Relaxed surfaces of CrSe4Ag2Mn (R3m)

Miller indices refer to the conventional cell with roughly a = 3.7 Å, c = 42.0 Å. A slab's termination, or an adsorbate's site, needn't be the most stable one. Unless it was free, the lattice is the bulk crystal's, which may come from another functional.

A (01-18) slab (16 Ag, 8 Cr, 8 Mn and 32 Se atoms, net moment 56 μB), relaxed in RPBE with the first 28 atoms held:
64
Lattice="7.6616 0 0 0 16.795 0 0 0 25.7046" pbc="T T F"
Se 1.915 6.733 10.987
Se 5.746 6.733 10.987
Se 1.915 15.083 10.958
Se 5.746 15.083 10.958
Mn 0 4.893 11.148
Mn 3.831 4.893 11.148
Cr 0 13.303 11.156
Cr 3.831 13.303 11.156
Se 1.915 3.17 11.381
Se 5.746 3.17 11.381
Se 1.915 11.615 11.411
Se 5.746 11.615 11.411
Ag 0 16.021 12.84
Ag 3.831 16.021 12.84
Ag 0 7.663 12.865
Ag 3.831 7.663 12.865
Se 0 4.986 13.807
Se 3.831 4.986 13.807
Se 0 13.335 13.778
Se 3.831 13.335 13.778
Mn 1.915 3.146 13.968
Mn 5.746 3.146 13.968
Cr 1.915 11.555 13.976
Cr 5.746 11.555 13.976
Se 0 1.422 14.201
Se 3.831 1.422 14.201
Se 0 9.868 14.231
Se 3.831 9.868 14.231
Se 7.659 8.194 7.733
Se 3.83 8.378 7.849
Se 0.013 16.6 7.877
Se 3.836 16.691 7.935
Ag 7.64 2.346 8.227
Ag 0.003 10.701 8.29
Mn 1.982 6.698 8.415
Mn 5.676 6.694 8.412
Se 7.656 4.928 8.509
Se 3.828 4.985 8.531
Cr 1.976 15.026 8.5
Cr 5.696 15.036 8.503
Se 0.004 13.292 8.56
Se 3.838 13.32 8.581
Ag 2.232 1.075 9.798
Ag 5.267 1.156 9.781
Ag 2.34 9.49 9.87
Ag 5.334 9.482 9.87
Ag 0.667 6.749 15.626
Ag 7.621 15.473 15.638
Ag 3.604 6.948 15.664
Ag 2.565 14.289 16.152
Se 1.955 3.122 16.609
Se 1.936 11.618 16.626
Se 5.704 11.601 16.617
Mn 3.784 1.366 16.737
Se 5.777 3.168 16.65
Cr 0.008 9.897 16.694
Cr 3.79 9.879 16.691
Mn 0.098 1.429 16.798
Ag 5.861 5.726 17.041
Ag 5.526 14.139 17.091
Se 5.726 8.296 17.337
Se 1.882 8.282 17.35
Se 1.949 16.536 17.44
Se 5.772 16.683 17.484

A (01-18) slab (16 Ag, 8 Cr, 8 Mn and 32 Se atoms, net moment 56 μB), relaxed in RPBE with the first 34 atoms held:
64
Lattice="7.6616 0 0 0 16.795 0 0 0 25.7046" pbc="T T F"
Se 7.659 8.194 6.483
Se 3.83 8.378 6.599
Se 0.013 16.6 6.627
Se 3.836 16.691 6.685
Ag 7.64 2.346 6.977
Ag 0.003 10.701 7.04
Mn 1.982 6.698 7.165
Mn 5.676 6.694 7.162
Cr 1.976 15.026 7.25
Se 7.656 4.928 7.259
Se 3.828 4.985 7.281
Se 0.004 13.292 7.31
Se 3.838 13.32 7.331
Cr 5.696 15.036 7.253
Ag 2.232 1.075 8.548
Ag 5.267 1.156 8.531
Ag 2.34 9.49 8.62
Ag 5.334 9.482 8.62
Se 1.915 6.733 9.737
Se 5.746 6.733 9.737
Se 1.915 15.083 9.708
Se 5.746 15.083 9.708
Mn 0 4.893 9.898
Mn 3.831 4.893 9.898
Cr 0 13.303 9.906
Cr 3.831 13.303 9.906
Se 1.915 3.17 10.131
Se 5.746 3.17 10.131
Se 1.915 11.615 10.161
Se 5.746 11.615 10.161
Ag 0 7.663 11.615
Ag 3.831 7.663 11.615
Ag 0 16.021 11.59
Ag 3.831 16.021 11.59
Se 0.043 4.917 12.618
Se 3.832 4.961 12.626
Se 3.826 13.375 12.576
Se 7.645 13.363 12.568
Cr 1.918 11.626 12.723
Cr 5.72 11.626 12.723
Se 0.009 1.443 12.82
Se 3.859 1.438 12.812
Mn 1.951 3.138 12.769
Mn 5.748 3.178 12.8
Se 3.814 9.933 12.868
Se 7.65 9.941 12.868
Ag 0.666 6.74 14.361
Ag 3.601 6.943 14.412
Ag 7.6 15.467 14.377
Ag 2.508 14.243 14.988
Se 1.973 3.088 15.348
Cr 3.785 9.873 15.348
Cr 7.656 9.894 15.346
Mn 3.794 1.329 15.384
Se 5.783 3.128 15.424
Se 1.929 11.607 15.362
Se 5.691 11.586 15.351
Mn 0.103 1.404 15.458
Ag 5.87 5.701 15.735
Ag 5.495 14.119 15.806
Se 1.872 8.301 16.045
Se 5.721 8.282 15.985
Se 1.955 16.541 16.149
Se 5.772 16.659 16.163

A (01-18) slab with H added as an adsorbate (16 Ag, 8 Cr, 1 H, 8 Mn and 32 Se atoms, net moment 57 μB), relaxed in RPBE with the first 34 atoms held:
65
Lattice="7.6616 0 0 0 16.795 0 0 0 25.7046" pbc="T T F"
Se 1.949 16.536 7.015
Se 5.772 16.683 6.971
Se 1.882 8.282 7.104
Se 5.726 8.296 7.117
Ag 5.861 5.726 7.414
Ag 5.526 14.139 7.364
Mn 0.098 1.429 7.657
Mn 3.784 1.366 7.718
Se 1.955 3.122 7.846
Se 5.777 3.168 7.804
Cr 0.008 9.897 7.761
Cr 3.79 9.879 7.764
Se 1.936 11.618 7.829
Se 5.704 11.601 7.837
Ag 2.565 14.289 8.302
Ag 0.667 6.749 8.829
Ag 3.604 6.948 8.791
Ag 7.621 15.473 8.817
Se 0 9.868 10.224
Se 3.831 9.868 10.224
Se 0 1.422 10.253
Se 3.831 1.422 10.253
Mn 1.915 3.146 10.487
Mn 5.746 3.146 10.487
Cr 1.915 11.555 10.479
Cr 5.746 11.555 10.479
Se 0 4.986 10.647
Se 3.831 4.986 10.647
Se 0 13.335 10.677
Se 3.831 13.335 10.677
Ag 0 7.663 11.59
Ag 3.831 7.663 11.59
Ag 0 16.021 11.615
Ag 3.831 16.021 11.615
Se 1.919 3.185 13.069
Se 5.722 3.25 13.081
Se 1.92 11.592 13.071
Se 5.734 11.597 13.06
Mn 3.812 4.995 13.327
Cr 3.83 13.316 13.281
Cr 7.655 13.313 13.288
Mn 0.024 4.952 13.406
Se 1.909 6.887 13.418
Se 5.776 6.922 13.406
Se 1.916 15.086 13.43
Se 5.749 15.091 13.423
Ag 5.293 9.462 14.514
Ag 2.078 1.058 14.617
Ag 2.4 9.51 14.577
Ag 5.091 1.337 14.688
Se 3.829 4.829 15.916
Se 0.006 13.396 15.887
Se 3.849 13.387 15.852
Cr 1.989 15.091 15.902
Cr 5.698 15.115 15.887
Se 7.649 4.992 16.028
Mn 2.094 6.622 15.997
Mn 5.561 6.625 15.977
Ag 7.66 10.846 16.112
Ag 7.595 2.413 16.175
Se 0.03 16.672 16.513
Se 3.845 16.741 16.487
Se 7.656 8.312 16.634
Se 3.825 8.381 16.615
H 0.005 8.427 18.118

A (01-18) slab with H added as an adsorbate (16 Ag, 8 Cr, 1 H, 8 Mn and 32 Se atoms, net moment 57 μB), relaxed in RPBE with the first 34 atoms held:
65
Lattice="7.6616 0 0 0 16.795 0 0 0 25.7046" pbc="T T F"
Se 1.949 16.536 7.015
Se 5.772 16.683 6.971
Se 1.882 8.282 7.104
Se 5.726 8.296 7.117
Ag 5.861 5.726 7.414
Ag 5.526 14.139 7.364
Mn 0.098 1.429 7.657
Mn 3.784 1.366 7.718
Se 1.955 3.122 7.846
Se 5.777 3.168 7.804
Cr 0.008 9.897 7.761
Cr 3.79 9.879 7.764
Se 1.936 11.618 7.829
Se 5.704 11.601 7.837
Ag 2.565 14.289 8.302
Ag 0.667 6.749 8.829
Ag 3.604 6.948 8.791
Ag 7.621 15.473 8.817
Se 0 9.868 10.224
Se 3.831 9.868 10.224
Se 0 1.422 10.253
Se 3.831 1.422 10.253
Mn 1.915 3.146 10.487
Mn 5.746 3.146 10.487
Cr 1.915 11.555 10.479
Cr 5.746 11.555 10.479
Se 0 4.986 10.647
Se 3.831 4.986 10.647
Se 0 13.335 10.677
Se 3.831 13.335 10.677
Ag 0 7.663 11.59
Ag 3.831 7.663 11.59
Ag 0 16.021 11.615
Ag 3.831 16.021 11.615
Se 1.923 3.208 13.089
Se 5.738 3.239 13.091
Se 1.911 11.599 13.063
Se 5.732 11.597 13.057
Mn 3.821 4.988 13.315
Cr 3.818 13.314 13.279
Cr 7.651 13.309 13.284
Mn 0.021 4.985 13.382
Se 1.923 6.849 13.437
Se 5.756 6.87 13.417
Se 1.91 15.091 13.429
Se 5.742 15.093 13.423
Ag 2.209 1.086 14.603
Ag 5.26 1.183 14.611
Ag 5.389 9.516 14.634
Ag 2.418 9.635 14.694
Se 3.833 13.379 15.849
Se 7.659 13.372 15.873
Cr 1.971 15.083 15.897
Cr 5.69 15.095 15.889
Se 7.644 4.996 15.985
Se 3.825 5.104 16.021
Ag 7.623 2.4 16.126
Mn 5.805 6.844 16.066
Mn 1.803 6.89 16.068
Ag 7.651 10.815 16.225
H 3.904 3.686 16.499
Se 0.008 16.662 16.503
Se 3.832 16.747 16.471
Se 3.816 8.422 16.589
Se 7.613 8.378 16.949

A (01-18) slab (16 Ag, 8 Cr, 8 Mn and 32 Se atoms, net moment 56 μB), relaxed in RPBE with the first 34 atoms held:
64
Lattice="7.6616 0 0 0 16.795 0 0 0 25.7046" pbc="T T F"
Se 1.949 16.536 7.015
Se 5.772 16.683 6.971
Se 1.882 8.282 7.104
Se 5.726 8.296 7.117
Ag 5.861 5.726 7.414
Ag 5.526 14.139 7.364
Mn 0.098 1.429 7.657
Mn 3.784 1.366 7.718
Se 1.955 3.122 7.846
Se 5.777 3.168 7.804
Cr 0.008 9.897 7.761
Cr 3.79 9.879 7.764
Se 1.936 11.618 7.829
Se 5.704 11.601 7.837
Ag 2.565 14.289 8.302
Ag 0.667 6.749 8.829
Ag 3.604 6.948 8.791
Ag 7.621 15.473 8.817
Se 0 9.868 10.224
Se 3.831 9.868 10.224
Se 0 1.422 10.253
Se 3.831 1.422 10.253
Mn 1.915 3.146 10.487
Mn 5.746 3.146 10.487
Cr 1.915 11.555 10.479
Cr 5.746 11.555 10.479
Se 0 4.986 10.647
Se 3.831 4.986 10.647
Se 0 13.335 10.677
Se 3.831 13.335 10.677
Ag 0 7.663 11.59
Ag 3.831 7.663 11.59
Ag 0 16.021 11.615
Ag 3.831 16.021 11.615
Se 1.93 3.215 13.083
Se 5.707 3.282 13.099
Se 1.927 11.582 13.068
Se 5.735 11.584 13.059
Mn 3.813 5.039 13.321
Cr 3.833 13.304 13.28
Cr 7.656 13.296 13.287
Mn 0.022 4.979 13.385
Se 1.916 6.869 13.387
Se 5.764 6.899 13.369
Se 1.918 15.076 13.424
Se 5.752 15.08 13.416
Ag 2.061 1.063 14.62
Ag 5.418 9.469 14.609
Ag 5.057 1.37 14.696
Ag 2.41 9.548 14.653
Se 3.854 13.378 15.848
Se 3.829 5.087 15.888
Se 0.017 13.36 15.877
Cr 1.99 15.079 15.891
Cr 5.711 15.099 15.874
Se 7.645 5.029 15.985
Mn 1.968 6.788 16.011
Mn 5.686 6.782 15.998
Ag 0.026 10.778 16.147
Ag 7.579 2.43 16.158
Se 0.037 16.675 16.484
Se 3.858 16.726 16.477
Se 3.83 8.416 16.647
Se 7.65 8.281 16.723

A (01-18) slab with CO added as an adsorbate (16 Ag, 1 C, 8 Cr, 8 Mn, 1 O and 32 Se atoms, net moment 56 μB), relaxed in RPBE with the first 34 atoms held:
66
Lattice="7.6616 0 0 0 16.795 0 0 0 25.7046" pbc="T T F"
Se 1.949 16.536 7.015
Se 5.772 16.683 6.971
Se 1.882 8.282 7.104
Se 5.726 8.296 7.117
Ag 5.861 5.726 7.414
Ag 5.526 14.139 7.364
Mn 0.098 1.429 7.657
Mn 3.784 1.366 7.718
Se 1.955 3.122 7.846
Se 5.777 3.168 7.804
Cr 0.008 9.897 7.761
Cr 3.79 9.879 7.764
Se 1.936 11.618 7.829
Se 5.704 11.601 7.837
Ag 2.565 14.289 8.302
Ag 0.667 6.749 8.829
Ag 3.604 6.948 8.791
Ag 7.621 15.473 8.817
Se 0 9.868 10.224
Se 3.831 9.868 10.224
Se 0 1.422 10.253
Se 3.831 1.422 10.253
Mn 1.915 3.146 10.487
Mn 5.746 3.146 10.487
Cr 1.915 11.555 10.479
Cr 5.746 11.555 10.479
Se 0 4.986 10.647
Se 3.831 4.986 10.647
Se 0 13.335 10.677
Se 3.831 13.335 10.677
Ag 0 7.663 11.59
Ag 3.831 7.663 11.59
Ag 0 16.021 11.615
Ag 3.831 16.021 11.615
Se 1.927 3.189 13.078
Se 5.704 3.281 13.094
Se 1.928 11.591 13.068
Se 5.737 11.589 13.058
Mn 3.801 5.03 13.322
Cr 3.832 13.312 13.28
Cr 7.66 13.305 13.279
Mn 0.029 4.975 13.377
Se 1.916 6.865 13.386
Se 5.762 6.898 13.366
Se 5.75 15.082 13.408
Se 1.92 15.092 13.458
Ag 2.031 0.998 14.591
Ag 5.029 1.347 14.648
Ag 5.425 9.457 14.588
Ag 2.421 9.56 14.65
Se 3.882 13.351 15.844
Se 3.82 5.086 15.891
Se 7.651 13.346 15.86
Cr 5.708 15.099 15.862
Se 7.64 5.038 15.978
Mn 1.963 6.791 16.007
Mn 5.678 6.781 15.991
Cr 1.989 15.039 16.021
Ag 7.572 2.443 16.104
Ag 0.004 10.77 16.151
Se 3.879 16.738 16.485
Se 7.654 16.693 16.473
Se 3.822 8.418 16.641
Se 7.64 8.28 16.725
C 1.991 14.733 18.006
O 1.993 14.534 19.136

A (01-18) slab with CO added as an adsorbate (16 Ag, 1 C, 8 Cr, 8 Mn, 1 O and 32 Se atoms, net moment 56 μB), relaxed in RPBE with the first 34 atoms held:
66
Lattice="7.6616 0 0 0 16.795 0 0 0 25.7046" pbc="T T F"
Se 7.659 8.194 6.483
Se 3.83 8.378 6.599
Se 0.013 16.6 6.627
Se 3.836 16.691 6.685
Ag 7.64 2.346 6.977
Ag 0.003 10.701 7.04
Mn 1.982 6.698 7.165
Mn 5.676 6.694 7.162
Cr 1.976 15.026 7.25
Se 7.656 4.928 7.259
Se 3.828 4.985 7.281
Se 0.004 13.292 7.31
Se 3.838 13.32 7.331
Cr 5.696 15.036 7.253
Ag 2.232 1.075 8.548
Ag 5.267 1.156 8.531
Ag 2.34 9.49 8.62
Ag 5.334 9.482 8.62
Se 1.915 6.733 9.737
Se 5.746 6.733 9.737
Se 1.915 15.083 9.708
Se 5.746 15.083 9.708
Mn 0 4.893 9.898
Mn 3.831 4.893 9.898
Cr 0 13.303 9.906
Cr 3.831 13.303 9.906
Se 1.915 3.17 10.131
Se 5.746 3.17 10.131
Se 1.915 11.615 10.161
Se 5.746 11.615 10.161
Ag 0 7.663 11.615
Ag 3.831 7.663 11.615
Ag 0 16.021 11.59
Ag 3.831 16.021 11.59
Se 0.053 4.92 12.616
Se 3.835 4.945 12.626
Se 3.803 13.322 12.57
Se 7.65 13.336 12.572
Cr 1.887 11.585 12.743
Cr 5.739 11.593 12.74
Se 0.021 1.445 12.815
Se 3.865 1.444 12.819
Mn 1.951 3.141 12.764
Mn 5.764 3.188 12.816
Se 3.808 9.917 12.884
Se 7.64 9.885 12.953
Ag 3.148 15.147 14.347
Ag 0.655 6.754 14.361
Ag 3.633 6.924 14.406
Ag 0.199 15.356 14.405
Se 1.971 3.114 15.34
Se 1.911 11.586 15.328
Se 5.674 11.574 15.344
Mn 0.121 1.404 15.432
Mn 3.807 1.368 15.411
Cr 3.741 9.853 15.359
Se 5.804 3.125 15.453
Cr 0.012 9.893 15.505
Ag 5.876 5.683 15.793
Ag 5.619 14.113 15.789
Se 5.659 8.242 16.037
Se 1.902 8.226 16.083
Se 5.808 16.65 16.126
Se 1.962 16.555 16.193
C 7.658 10.218 17.494
O 7.653 10.433 18.621

A (01-18) slab (16 Ag, 8 Cr, 8 Mn and 32 Se atoms, net moment 56 μB), relaxed in RPBE with the first 34 atoms held:
64
Lattice="7.6616 0 0 0 16.795 0 0 0 25.7046" pbc="T T F"
Se 7.659 8.194 6.483
Se 3.83 8.378 6.599
Se 0.013 16.6 6.627
Se 3.836 16.691 6.685
Ag 7.64 2.346 6.977
Ag 0.003 10.701 7.04
Mn 1.982 6.698 7.165
Mn 5.676 6.694 7.162
Cr 1.976 15.026 7.25
Se 7.656 4.928 7.259
Se 3.828 4.985 7.281
Se 0.004 13.292 7.31
Se 3.838 13.32 7.331
Cr 5.696 15.036 7.253
Ag 2.232 1.075 8.548
Ag 5.267 1.156 8.531
Ag 2.34 9.49 8.62
Ag 5.334 9.482 8.62
Se 1.915 6.733 9.737
Se 5.746 6.733 9.737
Se 1.915 15.083 9.708
Se 5.746 15.083 9.708
Mn 0 4.893 9.898
Mn 3.831 4.893 9.898
Cr 0 13.303 9.906
Cr 3.831 13.303 9.906
Se 1.915 3.17 10.131
Se 5.746 3.17 10.131
Se 1.915 11.615 10.161
Se 5.746 11.615 10.161
Ag 0 7.663 11.615
Ag 3.831 7.663 11.615
Ag 0 16.021 11.59
Ag 3.831 16.021 11.59
Se 0.053 4.915 12.61
Se 3.839 4.946 12.629
Se 3.8 13.329 12.568
Se 7.649 13.35 12.57
Cr 1.888 11.598 12.737
Cr 5.73 11.607 12.742
Se 0.025 1.444 12.819
Se 3.868 1.443 12.819
Mn 1.957 3.14 12.76
Mn 5.764 3.185 12.814
Se 3.805 9.925 12.879
Se 7.637 9.919 12.872
Ag 0.67 6.721 14.363
Ag 3.632 6.93 14.426
Ag 3.144 15.141 14.354
Ag 0.198 15.378 14.407
Se 1.988 3.108 15.34
Cr 0.013 9.849 15.342
Se 1.875 11.563 15.323
Mn 0.139 1.401 15.435
Mn 3.829 1.358 15.411
Cr 3.738 9.856 15.357
Se 5.698 11.55 15.358
Se 5.817 3.117 15.45
Ag 5.874 5.68 15.793
Ag 5.636 14.093 15.763
Se 5.697 8.25 15.986
Se 1.866 8.249 16.063
Se 5.83 16.632 16.123
Se 1.984 16.559 16.203
